Relaxed point defects in HfO2 (P21/c)

Each is one defect in a periodic cell, named by the atoms that it adds and removes. Nearby atoms may have rearranged, and its site needn't be the most stable one. Unless it was free, the lattice is the bulk crystal's, which may come from another functional.

Ta in place of one Hf atom (Hf47O96Ta, charge +1), relaxed in r2SCAN:
144
Lattice="-4.2497 10.3618 -5.2184 -4.2497 -10.3618 -5.2184 -6.8444 0 10.4574" pbc="T T T"
Ta -7.598 0.238 -8.915
O -9.12 1.306 -7.989
O -8.654 -1.295 -7.715
O -6.889 0.851 -7.067
O -6.862 -4.307 -7.016
Hf -10.269 -0.224 -6.728
Hf -8.033 -2.802 -6.292
Hf -8.039 2.392 -6.289
O -6.316 -1.711 -6.025
O -6.319 3.452 -6.025
O -4.461 -9.127 -5.305
O -4.494 -3.927 -5.332
O -9.604 1.263 -5.348
O -4.505 1.253 -5.338
O -4.489 6.457 -5.332
O -9.127 -1.255 -5.098
O -7.295 -3.456 -4.408
O -7.288 1.713 -4.424
O -7.289 6.908 -4.4
Hf -5.592 -7.536 -4.134
Hf -10.695 -2.373 -4.118
Hf -5.576 -2.374 -4.124
Hf -5.578 2.813 -4.124
Hf -5.58 7.991 -4.118
Hf -8.477 -4.959 -3.685
Hf -3.357 -4.965 -3.69
Hf -8.468 0.215 -3.689
Hf -3.361 0.219 -3.691
Hf -8.473 5.401 -3.679
Hf -3.36 5.404 -3.685
O -6.755 -6.043 -3.408
O -11.872 -0.868 -3.397
O -6.749 -0.869 -3.407
O -6.754 4.314 -3.406
O -10.043 -3.843 -2.71
O -4.921 -3.847 -2.718
O -10.038 1.332 -2.721
O -4.923 1.34 -2.72
O -4.926 6.537 -2.711
O -4.455 -6.528 -2.483
O -9.557 -1.33 -2.481
O -4.436 -1.334 -2.483
O -9.562 3.849 -2.477
O -4.443 3.855 -2.484
O -7.731 -4.306 -1.794
O -2.613 -4.313 -1.799
O -12.848 0.878 -1.78
O -7.727 0.873 -1.8
O -2.608 0.874 -1.801
O -7.732 6.055 -1.791
Hf -6.016 -5.39 -1.512
Hf -11.125 -0.211 -1.512
Hf -6.009 -0.215 -1.514
Hf -6.015 4.969 -1.511
Hf -8.902 -2.801 -1.072
Hf -3.783 -2.805 -1.074
Hf -8.901 2.374 -1.075
Hf -3.795 2.377 -1.078
Hf -8.91 7.556 -1.071
O -7.188 -6.895 -0.79
O -12.302 -1.717 -0.786
O -7.185 -1.716 -0.79
O -2.039 -1.725 -0.792
O -7.187 3.463 -0.792
O -2.063 3.456 -0.8
O -7.187 8.645 -0.792
O -10.483 -3.911 -0.095
O -5.352 -3.921 -0.106
O -10.481 1.263 -0.1
O -5.356 1.258 -0.106
O -10.476 6.435 -0.1
O -5.357 6.441 -0.105
O -9.993 -6.431 0.133
O -4.871 -6.438 0.127
O -9.995 -1.252 0.134
O -4.868 -1.255 0.129
O -9.998 3.921 0.14
O -4.874 3.925 0.127
O -8.164 -8.643 0.82
O -13.275 -3.452 0.829
O -8.162 -3.46 0.819
O -8.165 1.722 0.818
O -3.037 1.717 0.81
O -8.164 6.906 0.82
O -13.3 1.662 0.859
Hf -6.448 -7.554 1.097
Hf -11.561 -2.379 1.091
Hf -6.443 -2.372 1.1
Hf -11.537 2.815 1.115
Hf -6.445 2.808 1.099
Hf -9.335 -4.961 1.54
Hf -9.337 0.22 1.538
Hf -4.224 0.219 1.537
Hf -9.332 5.401 1.537
O -7.625 -6.057 1.828
O -7.627 -0.871 1.823
O -2.5 -0.873 1.823
O -12.808 -0.842 1.803
O -12.743 4.289 1.831
O -7.619 4.314 1.821
O -10.907 -3.844 2.507
O -5.797 -3.848 2.509
O -10.924 1.333 2.509
O -5.79 1.334 2.509
O -10.905 6.511 2.512
O -10.421 -6.518 2.746
O -10.471 -1.328 2.735
O -5.31 -1.329 2.742
O -10.423 3.844 2.74
O -5.308 3.849 2.74
O -10.429 9.027 2.765
O -8.602 -4.317 3.437
O -8.607 0.867 3.432
O -3.466 0.882 3.421
O -8.594 6.054 3.431
Hf -11.99 -5.392 3.713
Hf -6.884 -5.401 3.714
Hf -11.984 -0.212 3.728
Hf -6.882 -0.215 3.714
Hf -11.99 4.968 3.717
Hf -6.874 4.966 3.71
Hf -9.778 -7.98 4.135
Hf -4.656 2.378 4.149
Hf -9.758 7.548 4.15
Hf -9.774 -2.809 4.153
Hf -9.771 2.376 4.155
O -8.06 -1.722 4.432
O -8.055 3.462 4.431
O -8.065 -6.917 4.456
O -6.227 1.259 5.122
O -10.85 -6.446 5.36
O -10.855 -1.251 5.355
O -5.747 -1.256 5.36
O -10.859 3.935 5.358
O -10.812 9.162 5.416
O -9.03 -3.465 6.044
O -9.035 1.725 6.043
Hf -7.314 -2.377 6.324
Hf -7.315 2.812 6.319
Hf -5.089 0.217 6.762
O -8.486 -0.868 7.048
O -8.486 4.318 7.043
O -6.663 1.341 7.739
Hf -7.748 -0.213 8.926

Ta in place of one Hf atom (Hf23O48Ta, charge +1), relaxed in HSE06:
72
Lattice="5.9795 -5.1809 -5.2321 5.9795 5.1809 -5.2321 3.3849 0 10.4436" pbc="T T T"
O 8.501 0.888 -7.057
Hf 10.185 -0.235 -6.753
Hf 7.295 -2.798 -6.335
Hf 7.322 2.365 -6.322
O 9.009 -1.729 -6.006
O 10.849 1.269 -5.378
O 6.213 -1.259 -5.112
O 11.322 -1.257 -5.117
O 6.252 3.986 -5.044
O 8.024 -3.53 -4.403
O 8.057 1.712 -4.437
Hf 9.761 2.802 -4.162
Hf 9.786 -2.37 -4.136
Hf 6.878 0.216 -3.701
Hf 11.996 0.22 -3.715
O 8.577 -0.901 -3.415
O 5.363 -3.882 -2.788
O 10.429 1.329 -2.758
O 5.315 1.347 -2.731
O 5.767 -1.342 -2.498
O 10.904 -1.339 -2.51
O 5.818 3.885 -2.503
O 7.59 -4.326 -1.878
O 2.502 0.887 -1.81
O 7.624 0.873 -1.828
O 12.742 0.886 -1.84
Hf 14.44 -0.212 -1.554
Hf 4.214 -0.208 -1.527
Hf 9.337 -0.218 -1.542
Hf 6.441 -2.789 -1.087
Hf 6.455 2.371 -1.089
O 3.039 -1.707 -0.792
O 8.157 -1.723 -0.812
O 8.158 3.473 -0.809
O 4.873 1.261 -0.118
O 9.996 1.258 -0.138
O 5.352 -1.258 0.116
O 10.466 -1.258 0.105
O 7.196 -3.481 0.762
O 7.188 1.715 0.784
O 12.311 1.706 0.772
Hf 8.897 -2.369 1.072
Hf 8.903 2.806 1.077
Ta 0.902 0.239 1.524
Hf 6.011 0.221 1.519
Hf 11.127 0.216 1.507
O 7.713 -0.883 1.81
O 12.835 -0.891 1.823
O 2.525 -0.849 1.79
O 7.722 4.302 1.81
O 9.553 -3.84 2.488
O 4.433 1.33 2.491
O 9.568 1.328 2.476
O 4.863 -1.329 2.719
O 10.034 -1.332 2.721
O 10.026 3.848 2.742
O 6.752 0.879 3.398
Hf 3.357 -0.212 3.708
Hf 8.465 -0.209 3.682
Hf 5.571 -2.809 4.131
Hf 5.586 2.375 4.141
O 7.289 -1.713 4.419
O 7.32 3.464 4.432
O 9.161 -3.944 5.124
O 4.011 1.255 5.098
O 9.135 1.275 5.093
O 4.486 -1.255 5.345
O 6.323 1.719 6.019
Hf 8.019 -2.354 6.291
Hf 8.034 2.808 6.311
Hf 5.143 0.221 6.752
O 6.85 -0.871 7.037

Ta in place of one Hf atom (Hf23O48Ta, charge -1, atomic moments summing to 1.5 μB), relaxed in HSE06:
72
Lattice="5.9795 -5.1809 -5.2321 5.9795 5.1809 -5.2321 3.3849 0 10.4436" pbc="T T T"
O 8.464 0.854 -7.033
Hf 10.207 -0.211 -6.766
Hf 7.329 -2.835 -6.293
Hf 7.301 2.38 -6.318
O 9.024 -1.714 -6.035
O 10.858 1.254 -5.33
O 6.229 3.875 -5.169
O 6.22 -1.26 -5.107
O 11.339 -1.253 -5.116
O 8.067 -3.428 -4.447
O 8.046 1.72 -4.433
Hf 9.743 -2.375 -4.164
Hf 9.752 2.821 -4.148
Hf 6.875 0.219 -3.711
Hf 11.983 0.218 -3.703
O 8.6 -0.853 -3.417
O 5.211 -3.835 -2.673
O 5.319 1.331 -2.748
O 10.427 1.343 -2.733
O 5.8 -1.329 -2.497
O 10.899 -1.326 -2.492
O 5.776 3.819 -2.492
O 7.61 -4.287 -1.834
O 2.527 0.873 -1.836
O 7.623 0.881 -1.822
O 12.745 0.889 -1.836
Hf 4.225 -0.225 -1.541
Hf 9.33 -0.215 -1.535
Hf 14.464 -0.217 -1.544
Hf 6.434 -2.813 -1.092
Hf 6.436 2.372 -1.096
O 3.058 -1.731 -0.813
O 8.156 -1.71 -0.8
O 8.15 3.476 -0.804
O 4.888 1.252 -0.133
O 9.99 1.26 -0.131
O 5.356 -1.254 0.117
O 10.461 -1.255 0.118
O 7.197 -3.478 0.783
O 7.195 1.712 0.786
O 12.293 1.714 0.787
Hf 8.904 -2.376 1.078
Hf 8.904 2.817 1.068
Ta 0.839 0.223 1.546
Hf 6.012 0.223 1.52
Hf 11.127 0.214 1.532
O 2.606 -0.879 1.807
O 7.716 -0.886 1.811
O 12.815 -0.886 1.816
O 7.718 4.297 1.816
O 9.573 -3.862 2.474
O 4.452 1.338 2.483
O 9.552 1.337 2.477
O 4.919 -1.327 2.727
O 10.02 -1.345 2.729
O 10.043 3.847 2.697
O 6.765 0.887 3.394
Hf 3.339 -0.211 3.665
Hf 8.472 -0.228 3.696
Hf 5.581 -2.807 4.142
Hf 5.585 2.375 4.138
O 7.283 -1.706 4.427
O 7.274 3.497 4.429
O 9.08 -3.901 5.084
O 9.126 1.246 5.089
O 4.017 1.261 5.091
O 4.486 -1.252 5.33
O 6.337 1.718 6.002
Hf 8.063 -2.399 6.309
Hf 8.06 2.847 6.296
Hf 5.168 0.219 6.733
O 6.871 -0.882 7.025

Ta in place of one Hf atom (Hf23O48Ta, charge -2, atomic moments summing to 0.8 μB), loosely relaxed in HSE06:
72
Lattice="5.9795 -5.1809 -5.2321 5.9795 5.1809 -5.2321 3.3849 0 10.4436" pbc="T T T"
O 8.42 0.819 -7.003
Hf 10.224 -0.221 -6.756
Hf 7.34 -2.84 -6.295
Hf 7.299 2.378 -6.308
O 9.028 -1.729 -6.031
O 10.855 1.254 -5.293
O 6.222 3.895 -5.166
O 6.26 -1.253 -5.116
O 11.362 -1.254 -5.118
O 8.127 -3.463 -4.487
O 8.037 1.734 -4.414
Hf 9.751 -2.38 -4.173
Hf 4.759 -2.442 -4.113
Hf 9.746 2.836 -4.136
Hf 6.875 0.215 -3.706
Hf 11.985 0.233 -3.707
Ta 6.751 -4.847 -3.622
O 8.607 -0.856 -3.418
O 5.318 1.34 -2.745
O 10.429 1.349 -2.717
O 5.027 -3.833 -2.576
O 5.806 -1.271 -2.479
O 10.909 -1.321 -2.487
O 5.799 3.812 -2.507
O 7.589 -4.32 -1.786
O 2.528 0.869 -1.849
O 7.635 0.883 -1.823
O 12.758 0.891 -1.845
Hf 14.476 -0.223 -1.552
Hf 4.222 -0.235 -1.539
Hf 9.34 -0.219 -1.532
Hf 6.413 -2.812 -1.131
Hf 6.442 2.371 -1.102
O 3.048 -1.735 -0.802
O 8.159 -1.713 -0.811
O 8.163 3.464 -0.807
O 4.908 1.253 -0.142
O 9.996 1.256 -0.124
O 5.348 -1.252 0.121
O 10.464 -1.259 0.12
O 7.206 -3.481 0.778
O 7.205 1.704 0.785
O 12.318 1.676 0.782
Hf 8.901 -2.387 1.068
Hf 8.91 2.813 1.066
Hf 6.016 0.22 1.515
Hf 11.133 0.217 1.545
O 7.718 -0.89 1.808
O 12.811 -0.907 1.831
O 2.61 -0.839 1.802
O 7.721 4.288 1.811
O 9.584 -3.875 2.453
O 4.461 1.337 2.48
O 9.543 1.338 2.479
O 10.016 -1.359 2.723
O 4.932 -1.329 2.731
O 10.053 3.838 2.694
O 6.772 0.886 3.393
Hf 3.335 -0.213 3.651
Hf 8.48 -0.242 3.699
Hf 5.59 2.374 4.134
Hf 5.605 -2.811 4.16
O 7.302 -1.707 4.43
O 7.27 3.505 4.433
O 9.08 -3.906 5.044
O 9.123 1.245 5.093
O 4.028 1.258 5.079
O 4.495 -1.26 5.331
O 6.348 1.714 5.994
Hf 8.074 2.857 6.298
Hf 5.193 0.205 6.726
O 6.888 -0.891 7.031

Ta in place of one Hf atom (Hf23O48Ta, charge -3), loosely relaxed in HSE06:
72
Lattice="5.9795 -5.1809 -5.2321 5.9795 5.1809 -5.2321 3.3849 0 10.4436" pbc="T T T"
O 8.441 0.809 -6.996
Hf 10.215 -0.231 -6.753
Hf 7.307 2.367 -6.332
Hf 7.329 -2.907 -6.25
O 9.033 -1.724 -5.994
O 10.875 1.247 -5.292
O 6.358 3.775 -5.176
O 11.366 -1.257 -5.098
O 6.237 -1.233 -5.092
O 8.076 -3.432 -4.424
O 8.076 1.7 -4.427
Hf 9.733 -2.371 -4.161
Hf 4.718 -2.421 -4.103
Hf 9.747 2.837 -4.141
Ta 6.677 -4.918 -3.789
Hf 6.875 0.232 -3.712
Hf 12.01 0.219 -3.665
O 8.605 -0.851 -3.392
O 5.353 1.347 -2.738
O 10.434 1.349 -2.717
O 5.091 -3.845 -2.603
O 5.834 -1.311 -2.471
O 10.908 -1.318 -2.471
O 5.813 3.829 -2.493
O 7.556 -4.29 -1.876
O 2.602 0.902 -1.873
O 7.647 0.898 -1.812
O 12.756 0.91 -1.82
Hf 4.243 -0.227 -1.548
Hf 9.335 -0.215 -1.518
Hf 14.543 -0.195 -1.441
Hf 6.426 -2.831 -1.097
Hf 6.437 2.377 -1.098
O 3.089 -1.75 -0.822
O 8.153 -1.71 -0.789
O 8.145 3.497 -0.793
O 4.904 1.252 -0.129
O 9.983 1.264 -0.125
O 5.365 -1.253 0.136
O 10.456 -1.254 0.133
O 7.224 -3.501 0.778
O 7.209 1.708 0.787
O 12.279 1.705 0.812
Hf 8.915 -2.384 1.094
Hf 8.913 2.842 1.086
Hf 6.019 0.23 1.525
Hf 11.124 0.205 1.565
O 2.583 -0.851 1.779
O 7.701 -0.904 1.82
O 12.734 -0.938 1.898
O 7.736 4.286 1.861
O 9.606 -3.879 2.465
O 4.457 1.34 2.482
O 9.539 1.343 2.483
O 9.986 -1.362 2.743
O 4.898 -1.319 2.733
O 10.101 3.851 2.689
O 6.775 0.9 3.384
Hf 3.299 -0.193 3.629
Hf 8.48 -0.243 3.722
Hf 5.591 -2.805 4.167
Hf 5.609 2.376 4.153
O 7.283 3.51 4.439
O 7.245 -1.653 4.454
O 8.942 -3.733 5.019
O 9.134 1.235 5.092
O 4.009 1.269 5.074
O 4.478 -1.241 5.33
O 6.344 1.728 5.987
Hf 8.1 2.941 6.279
Hf 5.198 0.224 6.727
O 6.9 -0.864 7.033

P in place of one Hf atom (Hf23O48P, charge +1), loosely relaxed in r2SCAN:
72
Lattice="5.9795 -5.1809 -5.2321 5.9795 5.1809 -5.2321 3.3849 0 10.4436" pbc="T T T"
O 8.547 0.906 -7.097
Hf 10.172 -0.337 -6.717
Hf 7.376 2.325 -6.375
O 8.949 -1.745 -5.915
O 10.856 1.263 -5.467
O 6.196 -1.171 -5.13
O 11.279 -1.289 -5.029
O 6.313 4.486 -4.658
O 8.074 1.696 -4.452
O 7.849 -3.692 -4.404
Hf 9.734 2.825 -4.168
Hf 9.772 -2.397 -4.092
Hf 4.707 2.871 -4.051
Hf 6.877 0.216 -3.716
Hf 11.983 0.219 -3.74
O 8.548 -0.957 -3.385
O 5.636 -4.042 -3.026
O 5.318 1.242 -2.755
O 10.397 1.323 -2.808
O 5.753 -1.426 -2.513
O 10.909 -1.347 -2.481
O 5.654 3.687 -2.325
O 7.615 -4.378 -1.999
O 12.704 0.93 -1.898
O 2.525 0.897 -1.832
O 7.635 0.86 -1.829
Hf 4.217 -0.234 -1.55
Hf 9.344 -0.227 -1.539
Hf 14.435 -0.097 -1.536
Hf 6.452 -2.826 -1.151
Hf 6.455 2.315 -1.057
O 3.017 -1.685 -0.761
O 8.155 -1.745 -0.829
O 8.132 3.487 -0.774
O 9.99 1.26 -0.154
O 4.856 1.234 -0.106
O 5.366 -1.29 0.111
O 10.469 -1.261 0.107
O 7.241 -3.562 0.673
O 12.335 1.663 0.739
O 7.199 1.683 0.814
Hf 8.896 -2.382 1.051
Hf 8.88 2.824 1.123
Hf 6 0.208 1.516
Hf 11.123 0.209 1.486
P 1.151 0.303 1.645
O 7.679 -0.934 1.832
O 2.443 -0.782 1.816
O 7.697 4.295 1.846
O 12.769 -0.946 1.883
O 9.602 -3.869 2.371
O 4.425 1.312 2.487
O 9.583 1.314 2.458
O 4.81 -1.33 2.717
O 10.008 -1.334 2.711
O 10.004 3.854 2.846
O 6.779 0.934 3.373
Hf 3.383 -0.223 3.745
Hf 8.457 -0.192 3.694
Hf 10.64 -2.821 4.05
Hf 5.559 -2.801 4.135
Hf 5.655 2.408 4.162
O 7.182 -1.59 4.456
O 7.411 3.553 4.523
O 8.928 -3.615 4.767
O 4.073 1.265 5.051
O 9.163 1.395 5.081
O 4.465 -1.265 5.388
O 6.391 1.725 6.02
Hf 8.074 -2.412 6.23
Hf 5.209 0.224 6.727
O 6.836 -0.944 7.062

P in place of one Hf atom (Hf23O48P, charge -1), loosely relaxed in r2SCAN:
72
Lattice="5.9795 -5.1809 -5.2321 5.9795 5.1809 -5.2321 3.3849 0 10.4436" pbc="T T T"
O 8.401 0.821 -7.006
Hf 10.184 -0.208 -6.787
Hf 7.26 -2.818 -6.339
Hf 7.263 2.406 -6.323
O 8.985 -1.73 -5.974
O 10.813 1.264 -5.265
O 6.11 3.788 -5.297
O 6.235 -1.282 -5.102
O 11.344 -1.242 -5.088
O 8.097 -3.54 -4.382
O 8.009 1.796 -4.378
Hf 9.756 2.786 -4.172
Hf 9.817 -2.318 -4.145
Hf 6.853 0.21 -3.724
Hf 11.989 0.229 -3.691
O 8.595 -0.865 -3.425
O 5.304 1.283 -2.762
O 10.402 1.352 -2.722
O 5.1 -3.713 -2.542
O 5.842 -1.302 -2.507
O 10.893 -1.303 -2.493
O 5.62 3.725 -2.417
O 7.7 -4.224 -2.009
O 12.749 0.93 -1.873
O 2.509 0.873 -1.811
O 7.619 0.888 -1.824
Hf 4.22 -0.221 -1.557
Hf 9.307 -0.211 -1.528
Hf 14.484 -0.208 -1.528
Hf 6.362 -2.794 -1.11
Hf 6.42 2.372 -1.122
O 8.149 3.524 -0.855
O 3.04 -1.724 -0.799
O 8.129 -1.718 -0.828
O 4.876 1.26 -0.134
O 9.972 1.27 -0.132
O 5.36 -1.267 0.099
O 10.423 -1.252 0.124
O 7.223 -3.548 0.684
O 7.192 1.723 0.779
O 12.283 1.703 0.785
Hf 8.881 -2.381 1.052
Hf 8.898 2.824 1.065
Hf 6.017 0.24 1.506
Hf 11.097 0.226 1.539
P 1.45 0.393 1.662
O 7.683 -0.911 1.802
O 12.778 -0.875 1.814
O 2.711 -0.661 1.761
O 7.71 4.282 1.821
O 9.593 -3.859 2.413
O 4.472 1.364 2.481
O 9.507 1.35 2.472
O 4.901 -1.326 2.721
O 9.991 -1.35 2.726
O 10.069 3.855 2.652
O 6.763 0.904 3.383
Hf 3.449 -0.207 3.739
Hf 8.452 -0.231 3.711
Hf 5.588 -2.816 4.142
Hf 5.599 2.405 4.144
O 7.232 -1.655 4.443
O 7.178 3.585 4.45
O 9.013 -3.784 4.925
O 9.117 1.204 5.098
O 4.022 1.266 5.078
O 4.496 -1.243 5.319
O 6.346 1.718 6
Hf 8.077 -2.455 6.316
Hf 8.069 2.873 6.307
Hf 5.194 0.216 6.736
O 6.88 -0.901 7.036

P in place of one Hf atom (Hf23O48P, atomic moments summing to 0.7 μB), loosely relaxed in r2SCAN:
72
Lattice="5.9795 -5.1809 -5.2321 5.9795 5.1809 -5.2321 3.3849 0 10.4436" pbc="T T T"
O 8.422 0.85 -7.018
Hf 10.183 -0.211 -6.796
Hf 7.267 2.416 -6.314
O 8.979 -1.745 -5.965
O 10.808 1.273 -5.29
O 6.174 3.874 -5.223
O 6.225 -1.261 -5.112
O 11.335 -1.241 -5.094
O 8.012 -3.586 -4.365
O 8.02 1.778 -4.383
Hf 9.767 2.741 -4.188
Hf 9.83 -2.311 -4.148
Hf 6.852 0.215 -3.721
Hf 12.014 0.218 -3.694
O 8.582 -0.891 -3.424
O 5.307 1.308 -2.754
O 10.416 1.325 -2.734
O 5.183 -3.749 -2.593
O 5.82 -1.291 -2.507
O 10.903 -1.322 -2.505
O 5.68 3.774 -2.436
O 7.659 -4.274 -2.004
O 12.758 0.92 -1.87
O 2.492 0.884 -1.802
O 7.621 0.884 -1.822
Hf 4.204 -0.203 -1.556
Hf 9.31 -0.216 -1.537
Hf 14.498 -0.2 -1.518
Hf 6.344 -2.756 -1.103
Hf 6.428 2.379 -1.127
O 3.047 -1.72 -0.792
O 8.135 -1.742 -0.848
O 8.156 3.523 -0.848
O 4.861 1.266 -0.129
O 9.976 1.266 -0.135
O 5.36 -1.267 0.098
O 10.425 -1.253 0.114
O 7.216 -3.547 0.671
O 7.18 1.729 0.778
O 12.292 1.697 0.777
Hf 8.87 -2.377 1.044
Hf 8.896 2.818 1.072
Hf 6.008 0.246 1.499
Hf 11.096 0.229 1.537
P 1.524 0.415 1.735
O 7.672 -0.909 1.795
O 12.78 -0.884 1.823
O 2.595 -0.71 1.754
O 7.721 4.285 1.821
O 9.584 -3.845 2.416
O 4.419 1.338 2.475
O 9.508 1.348 2.473
O 4.854 -1.341 2.703
O 9.983 -1.336 2.717
O 10.061 3.853 2.673
O 6.737 0.898 3.377
Hf 8.442 -0.213 3.707
Hf 3.481 -0.233 3.777
Hf 5.595 -2.83 4.141
Hf 10.619 -2.794 4.078
Hf 5.606 2.406 4.153
O 7.23 -1.655 4.436
O 7.23 3.555 4.443
O 9.024 -3.781 4.941
O 9.115 1.241 5.094
O 4.023 1.257 5.083
O 4.507 -1.249 5.329
O 6.348 1.728 6.005
Hf 8.074 -2.442 6.307
Hf 8.091 2.886 6.309
Hf 5.197 0.228 6.742
O 6.873 -0.895 7.04

P in place of one Hf atom (Hf23O48P, charge +1), loosely relaxed in HSE06:
72
Lattice="5.9795 -5.1809 -5.2321 5.9795 5.1809 -5.2321 3.3849 0 10.4436" pbc="T T T"
O 8.551 0.911 -7.11
Hf 10.161 -0.346 -6.708
Hf 7.383 2.321 -6.378
O 8.941 -1.745 -5.899
O 10.863 1.261 -5.475
O 6.187 -1.164 -5.128
O 11.268 -1.288 -5.019
O 6.32 4.5 -4.628
O 8.085 1.686 -4.466
O 7.849 -3.705 -4.407
Hf 9.73 2.831 -4.17
Hf 9.771 -2.399 -4.088
Hf 4.707 2.875 -4.049
Hf 6.885 0.22 -3.718
Hf 11.986 0.223 -3.738
O 8.543 -0.967 -3.372
O 5.658 -4.037 -3.037
O 5.326 1.235 -2.761
O 10.406 1.323 -2.815
O 5.743 -1.431 -2.512
O 10.903 -1.346 -2.474
O 5.625 3.669 -2.307
O 7.62 -4.369 -2.013
O 12.713 0.942 -1.911
O 2.532 0.907 -1.846
O 7.645 0.869 -1.843
Hf 4.214 -0.239 -1.555
Hf 9.343 -0.23 -1.541
Hf 14.435 -0.098 -1.539
Hf 6.453 -2.831 -1.152
Hf 6.457 2.306 -1.056
O 3.013 -1.679 -0.753
O 8.148 -1.734 -0.815
O 8.123 3.495 -0.763
O 10.001 1.259 -0.159
O 4.864 1.233 -0.11
O 5.357 -1.291 0.116
O 10.46 -1.262 0.111
O 7.248 -3.572 0.662
O 12.344 1.652 0.725
O 7.207 1.671 0.802
Hf 8.891 -2.379 1.049
Hf 8.876 2.828 1.12
Hf 6.001 0.21 1.517
Hf 11.128 0.21 1.485
P 1.154 0.314 1.653
O 7.671 -0.943 1.844
O 2.429 -0.774 1.827
O 12.759 -0.96 1.897
O 7.691 4.287 1.86
O 9.609 -3.869 2.364
O 4.434 1.307 2.482
O 9.592 1.314 2.451
O 4.798 -1.332 2.722
O 10 -1.334 2.714
O 9.998 3.853 2.852
O 6.787 0.946 3.362
Hf 3.374 -0.223 3.742
Hf 8.453 -0.193 3.69
Hf 10.641 -2.824 4.045
Hf 5.563 -2.803 4.138
Hf 5.659 2.405 4.167
O 7.177 -1.581 4.466
O 7.41 3.568 4.538
O 8.931 -3.608 4.756
O 4.083 1.266 5.046
O 9.171 1.403 5.075
O 4.455 -1.264 5.39
O 6.4 1.719 6.011
Hf 8.075 -2.408 6.222
Hf 5.214 0.226 6.725
O 6.828 -0.955 7.073

P in place of one Hf atom (Hf23O48P, atomic moments summing to 0.7 μB), loosely relaxed in HSE06:
72
Lattice="5.9795 -5.1809 -5.2321 5.9795 5.1809 -5.2321 3.3849 0 10.4436" pbc="T T T"
O 8.425 0.857 -7.032
Hf 10.184 -0.213 -6.802
Hf 7.265 2.418 -6.316
O 8.973 -1.74 -5.955
O 10.812 1.274 -5.292
O 6.163 3.862 -5.229
O 6.22 -1.266 -5.108
O 11.331 -1.238 -5.092
O 8.027 -3.592 -4.375
O 8.028 1.767 -4.398
Hf 9.771 2.741 -4.191
Hf 9.833 -2.309 -4.148
Hf 6.852 0.216 -3.717
Hf 12.01 0.223 -3.689
O 8.577 -0.897 -3.414
O 5.313 1.309 -2.757
O 10.42 1.327 -2.735
O 5.188 -3.746 -2.592
O 5.816 -1.292 -2.507
O 10.895 -1.322 -2.503
O 5.668 3.765 -2.431
O 7.667 -4.261 -2.009
O 12.764 0.927 -1.88
O 2.501 0.89 -1.812
O 7.63 0.893 -1.834
Hf 4.207 -0.206 -1.559
Hf 9.312 -0.216 -1.536
Hf 14.493 -0.204 -1.517
Hf 6.337 -2.754 -1.096
Hf 6.428 2.375 -1.126
O 3.044 -1.715 -0.785
O 8.125 -1.732 -0.836
O 8.152 3.53 -0.837
O 4.87 1.267 -0.13
O 9.981 1.27 -0.136
O 5.354 -1.264 0.101
O 10.416 -1.256 0.115
O 7.22 -3.552 0.663
O 7.187 1.724 0.769
O 12.298 1.689 0.768
Hf 8.87 -2.374 1.046
Hf 8.895 2.819 1.076
Hf 6.016 0.249 1.501
Hf 11.099 0.228 1.53
P 1.529 0.418 1.737
O 7.668 -0.915 1.804
O 12.773 -0.892 1.832
O 2.595 -0.714 1.765
O 7.713 4.28 1.829
O 9.587 -3.846 2.413
O 4.428 1.334 2.474
O 9.517 1.344 2.469
O 4.849 -1.34 2.709
O 9.978 -1.333 2.722
O 10.053 3.858 2.675
O 6.743 0.906 3.37
Hf 8.438 -0.218 3.704
Hf 3.48 -0.233 3.779
Hf 5.598 -2.835 4.144
Hf 10.617 -2.798 4.072
Hf 5.609 2.409 4.155
O 7.225 -1.649 4.445
O 7.218 3.565 4.453
O 9.03 -3.779 4.938
O 9.125 1.234 5.09
O 4.031 1.258 5.079
O 4.499 -1.249 5.331
O 6.353 1.718 5.995
Hf 8.068 -2.442 6.305
Hf 8.085 2.887 6.303
Hf 5.195 0.23 6.746
O 6.866 -0.9 7.049

P in place of one Hf atom (Hf23O48P, charge -1), loosely relaxed in HSE06:
72
Lattice="5.9795 -5.1809 -5.2321 5.9795 5.1809 -5.2321 3.3849 0 10.4436" pbc="T T T"
O 8.405 0.832 -7.021
Hf 10.183 -0.212 -6.792
Hf 7.26 -2.82 -6.335
Hf 7.261 2.408 -6.318
O 8.977 -1.722 -5.963
O 10.822 1.268 -5.268
O 6.104 3.785 -5.299
O 6.228 -1.283 -5.097
O 11.336 -1.241 -5.084
O 8.104 -3.555 -4.391
O 8.02 1.784 -4.392
Hf 9.757 2.789 -4.173
Hf 9.812 -2.32 -4.146
Hf 6.856 0.214 -3.72
Hf 11.989 0.23 -3.688
O 8.588 -0.873 -3.414
O 5.309 1.284 -2.764
O 10.411 1.352 -2.725
O 5.108 -3.712 -2.542
O 5.834 -1.3 -2.505
O 10.884 -1.304 -2.491
O 5.609 3.719 -2.413
O 7.706 -4.215 -2.02
O 12.755 0.936 -1.881
O 2.514 0.881 -1.822
O 7.625 0.898 -1.834
Hf 4.22 -0.218 -1.556
Hf 9.305 -0.21 -1.531
Hf 14.48 -0.212 -1.526
Hf 6.366 -2.794 -1.109
Hf 6.421 2.372 -1.12
O 3.038 -1.719 -0.793
O 8.123 -1.707 -0.817
O 8.145 3.53 -0.843
O 4.885 1.261 -0.135
O 9.979 1.272 -0.133
O 5.355 -1.268 0.1
O 10.414 -1.254 0.124
O 7.227 -3.556 0.675
O 7.199 1.717 0.771
O 12.29 1.694 0.775
Hf 8.878 -2.379 1.05
Hf 8.895 2.828 1.066
Hf 6.021 0.243 1.508
Hf 11.099 0.223 1.534
P 1.445 0.389 1.664
O 7.678 -0.919 1.812
O 12.771 -0.883 1.822
O 2.711 -0.662 1.768
O 7.703 4.277 1.832
O 9.597 -3.858 2.411
O 9.517 1.349 2.468
O 4.481 1.363 2.48
O 4.898 -1.326 2.726
O 9.985 -1.35 2.73
O 10.061 3.858 2.656
O 6.77 0.911 3.375
Hf 3.445 -0.208 3.737
Hf 8.449 -0.234 3.71
Hf 5.59 -2.818 4.144
Hf 5.602 2.403 4.144
O 7.227 -1.649 4.455
O 7.167 3.593 4.46
O 9.015 -3.781 4.918
O 9.127 1.199 5.093
O 4.029 1.266 5.075
O 4.49 -1.244 5.323
O 6.353 1.71 5.99
Hf 8.076 -2.455 6.313
Hf 8.068 2.876 6.302
Hf 5.194 0.219 6.738
O 6.874 -0.909 7.048
